Relaxed crystal structures

Cu4Zn (Immm), no spin, relaxed in r2SCAN:
{"group": "Immm", "cell": {"a": 2.571, "b": 3.605, "c": 12.788}, "sites": [["Zn", "2a", 0, 0, 0], ["Cu", "4i", 0, 0, 0.398], ["Cu", "4i", 0, 0, 0.2014]]}

Cu4Be (C2/m), relaxed in r2SCAN:
{"group": "C2/m", "cell": {"a": 9.042, "b": 2.65, "c": 8.955, "beta": 90.78}, "sites": [["Be", "4i", 0.0477, 0, 0.1368], ["Cu", "4i", 0.1408, 0, 0.4628], ["Cu", "4i", 0.2711, 0, 0.7552], ["Cu", "4i", 0.3586, 0, 0.0467], ["Cu", "4i", 0.4521, 0, 0.3222]]}

Cu4Be (P21/m), relaxed in r2SCAN:
{"group": "P2_1/m", "cell": {"a": 5.672, "b": 3.647, "c": 5.233, "beta": 93.23}, "sites": [["Be", "2e", 0.1561, 0.25, 0.9493], ["Cu", "2e", 0.5362, 0.25, 0.1486], ["Cu", "2e", 0.7691, 0.25, 0.7658], ["Cu", "2e", 0.9468, 0.25, 0.3263], ["Cu", "2e", 0.3452, 0.25, 0.5584]]}

Cu4Be (P21/m), no spin, relaxed in r2SCAN:
{"group": "P2_1/m", "cell": {"a": 5.663, "b": 3.638, "c": 5.255, "beta": 92.97}, "sites": [["Be", "2e", 0.1563, 0.25, 0.9493], ["Cu", "2e", 0.5366, 0.25, 0.1486], ["Cu", "2e", 0.7689, 0.25, 0.7656], ["Cu", "2e", 0.9467, 0.25, 0.3266], ["Cu", "2e", 0.3453, 0.25, 0.558]]}

TaCu4 (I4/m), relaxed in r2SCAN:
{"group": "I4/m", "cell": {"a": 5.686, "c": 3.956}, "sites": [["Cu", "8h", 0.1983, 0.4144, 0], ["Ta", "2a", 0, 0, 0]]}

VCu4 (I4/m), no spin, relaxed in r2SCAN:
{"group": "I4/m", "cell": {"a": 5.625, "c": 3.753}, "sites": [["Cu", "8h", 0.2001, 0.4016, 0], ["V", "2a", 0, 0, 0]]}

Cu4Be (P4/mmm), relaxed in r2SCAN:
{"group": "P4/mmm", "cell": {"a": 2.59, "c": 15.987}, "sites": [["Cu", "1a", 0, 0, 0], ["Be", "2h", 0.5, 0.5, 0.0869], ["Cu", "2g", 0, 0, 0.1748], ["Cu", "2h", 0.5, 0.5, 0.2837], ["Cu", "2g", 0, 0, 0.3918], ["Cu", "1d", 0.5, 0.5, 0.5]]}

Cu4Be (I4/m), relaxed in r2SCAN:
{"group": "I4/m", "cell": {"a": 6.364, "c": 2.649}, "sites": [["Be", "2a", 0, 0, 0], ["Cu", "8h", 0.2185, 0.4137, 0]]}
